Relaxed structures from a DFT study of an O vacancy in a stack of amorphous Al2O3 between Mo(110) electrodes

They can include metastable forms and reference structures, such as a clean host or a free molecule. Learned potentials proposed many of the starting structures, and made any amorphous part.

A periodic cell (Al66Mo80O98), relaxed in r2SCAN:
244
Lattice="10.3305 0 0 -0.961 10.8722 0 0.2817 -0.5914 27.2371" pbc="T T T"
Mo 1.253 0.705 0.021
Mo 8.943 1.363 0.034
Mo 8.716 4.12 0.024
Mo 0.8 6.156 0.041
Mo 8.555 6.773 0.027
Mo 3.174 8.149 0.002
Mo 5.478 10.499 0.037
Mo 3.633 2.764 0.085
Mo 6.096 4.921 0.14
Mo 7.029 8.595 2.11
Mo 7.785 0.449 2.189
Mo 5.11 1.132 2.191
Mo 2.488 1.767 2.177
Mo -0.133 2.465 2.201
Mo 7.521 3.124 2.214
Mo 4.876 3.852 2.195
Mo 2.25 4.502 2.182
Mo -0.378 5.138 2.209
Mo 7.296 5.898 2.208
Mo 4.617 6.568 2.197
Mo 1.99 7.201 2.196
Mo -0.646 7.883 2.201
Mo 4.375 9.294 2.151
Mo 1.764 9.93 2.154
Mo -0.864 10.598 2.192
Mo 3.927 0.099 4.405
Mo 1.3 0.742 4.431
Mo 8.971 1.436 4.43
Mo 6.331 2.137 4.415
Mo 3.682 2.807 4.425
Mo 1.054 3.456 4.399
Mo 8.737 4.166 4.419
Mo 6.084 4.851 4.422
Mo 3.441 5.516 4.418
Mo 0.805 6.198 4.405
Mo 8.478 6.902 4.38
Mo 5.83 7.585 4.409
Mo 3.196 8.26 4.411
Mo 0.574 8.918 4.423
Mo 8.245 9.608 4.425
Mo 5.608 10.285 4.401
Mo 5.158 1.095 6.638
Mo -0.131 2.479 6.643
Mo 2.262 4.539 6.641
Mo -0.367 5.163 6.57
Mo 7.271 5.857 6.615
Mo 4.658 6.601 6.61
Mo -0.619 7.907 6.629
Mo 7.032 8.622 6.636
Mo 4.39 9.281 6.644
Mo -0.871 10.634 6.635
Mo 7.786 0.45 6.666
Mo 2.498 1.804 6.675
Mo 7.569 3.171 6.653
Mo 4.907 3.826 6.688
Mo 2.001 7.224 6.651
Mo 1.769 9.926 6.671
Mo 8.537 6.836 8.636
Mo 3.384 5.456 8.74
Mo 5.8 7.564 8.734
Mo 3.907 0.083 8.819
Mo 9.16 1.45 8.8
Mo 3.738 2.758 8.814
Mo 8.797 4.218 8.843
Mo 0.525 8.975 8.789
Mo 1.37 0.711 8.9
Mo 6.286 2.09 8.924
Mo 0.979 3.609 8.864
Mo 5.99 4.927 8.867
Mo 0.701 6.269 8.921
Mo 3.208 8.124 8.86
Mo 5.654 10.368 8.924
Mo 8.258 9.606 8.963
O 7.191 3.705 9.974
O 2.713 4.045 10.22
O 9.813 3.053 10.278
O 1.328 7.693 10.409
O 4.314 7.748 10.798
O 3.984 -0.22 11.036
Al 7.82 0.558 11.046
O 1.178 1.029 11.02
Al 8.285 7.773 11.019
Al 4.988 1.404 11.133
Al 9.465 10.457 11.139
O 5.526 4.98 11.213
Al 4.441 9.513 11.165
Al 6.937 3.998 11.728
Al 5.322 6.61 11.656
O 3.468 1.989 11.89
O 7.986 2.23 11.905
Al 2.614 3.478 11.879
Al 2.541 0.378 11.973
O 6.929 7.285 12.05
O 8.545 4.739 12.125
Al 0.795 8.05 12.07
Al 9.587 3.228 12.157
O 0.486 9.758 12.178
O 9.072 -0.069 12.308
O 9.513 7.347 12.372
O 0.976 3.675 12.539
O 5.881 1.083 12.744
O 4.07 9.455 12.961
Al 8.979 5.913 13.336
O 6.303 3.557 13.384
O 3.277 4.172 13.393
O 4.895 6.919 13.392
O 1.845 7.639 13.506
Al 7.398 2.128 13.611
O 3.003 0.277 13.744
Al 4.808 0.203 13.821
Al 6.607 7.439 13.803
Al 3.593 8.037 13.827
O 9.042 2.939 14.006
Al 7.918 10.412 14.004
Al 1.594 4.338 14.177
Al 4.782 3.742 14.271
O 0.122 5.591 14.254
O 7.034 8.985 14.272
O 7.629 6.152 14.488
O 7.746 0.767 14.714
O 10.439 -0.208 14.908
Al 1.153 6.827 15.001
Al 1.895 -0.052 15.071
O 4.597 2.251 15.176
O 1.038 3.149 15.299
O 2.394 5.626 15.307
O 5.189 5.081 15.399
O 4.384 10.52 15.371
O 3.797 7.918 15.586
Al 9.579 3.329 15.687
O 1.682 9.423 15.871
Al 3.927 6.173 15.976
Al 6.916 0.033 16.146
Al 6.858 5.429 16.069
O 7.909 3.927 16.25
O 2.078 1.186 16.308
Al 9.874 0.059 16.603
Al 3.755 1.665 16.579
O 0.446 7.138 16.61
Al 3.511 9.514 16.627
O 7.45 10.002 16.669
O 9.739 1.817 16.938
O 6.65 6.987 16.879
Al 1.371 2.741 17.114
O 0.213 4.202 17.229
Al 0.835 8.725 17.346
O 6.818 1.347 17.359
Al 6.712 8.593 17.501
O 5.199 9.604 17.547
O 4.258 0.335 17.593
O -0.285 10.076 17.568
O 3.175 2.936 17.72
Al 7.081 3.081 17.658
O 3.884 6.167 17.681
O 6.107 4.505 17.873
Al 0.381 5.786 17.851
O 2.591 8.714 18.07
Al 5.724 0.325 18.683
Al 9.504 1.977 18.767
Al 5.089 5.527 18.806
O 8.321 3.308 18.962
O 1.689 6.198 18.965
Al 3.145 7.218 18.955
O 0.864 2.355 19.09
O 9.538 6.057 19.13
O 0.314 8.453 19.134
O 9.355 0.281 19.202
O 7.328 8.547 19.169
Al 4 2.897 19.285
O 5.577 2.108 19.369
Al -0.547 9.985 19.407
Al 2.206 9.668 19.646
O 4.847 7.124 19.651
Al 8.488 4.9 19.841
O 4.02 4.553 19.887
O 1.888 -0.055 20.02
O 3.776 10.259 19.966
O 6.936 0.187 20.158
Al 0.69 7.033 20.229
Al 7.414 10.022 20.338
Al 6.415 7.51 20.35
Al 1.609 1.615 20.516
O 6.961 5.721 20.466
O 2.283 8.156 20.557
O 3.285 2.091 20.697
Al 6.589 1.846 20.922
O 9.042 9.751 21.107
O 8.238 2.034 21.326
O 9.461 4.54 21.316
O 6.306 8.938 21.385
Al 4.79 10.005 21.405
Al 3.34 5.027 21.489
O 1.992 6.098 21.642
O 5.837 3.318 21.706
O -0.371 7.346 21.653
O 0.603 1.962 21.953
Al 9.426 2.941 22.076
O 5.425 0.851 22.181
Al 4.325 2.417 22.197
Al 6.387 4.982 22.249
O 4.758 5.81 22.189
Al 2.581 7.702 22.337
Al 9.605 5.856 22.53
O 3.881 8.911 22.474
O 3.079 3.69 22.599
Al -0.478 8.991 22.555
O 7.888 6.05 22.93
O 1.17 8.321 23.42
O 1.321 -0.314 23.453
Al 0.591 1.251 23.637
O 8.363 8.802 23.611
O 9.147 3.462 23.745
O 0.344 5.671 23.938
O 5.732 10.168 23.911
O 9.206 0.911 23.996
O 4.256 2.129 24.044
O 6.046 4.651 23.993
Al 4.67 5.927 24.024
O 3.183 7.048 24.043
O 5.745 7.379 23.978
Al 5.451 0.634 24.095
Al 7.469 7.297 24.101
Al 4.545 8.74 24.19
Al 7.461 10.22 24.227
Al 2.865 3.297 24.365
O 1.226 2.699 24.51
O 6.645 1.909 24.631
Al 1.455 9.758 24.73
O 3.278 10.194 24.656
Al 1.448 6.933 24.803
Al 8.363 2.32 24.95
Al -0.043 4.238 25.022
O 3.816 4.631 24.983
Al 5.521 3.341 25.058
O 7.786 7.287 25.845
O 4.893 8.433 26.008
O 7.509 10.081 25.97
Mo 4.154 -0.412 27.103
Mo 1.303 2.781 27.15
Mo 3.702 4.955 27.131
Mo 0.858 8.334 27.125
Mo 6.555 1.628 27.21
Mo 6.092 7.004 27.205
Mo 8.603 8.869 27.192
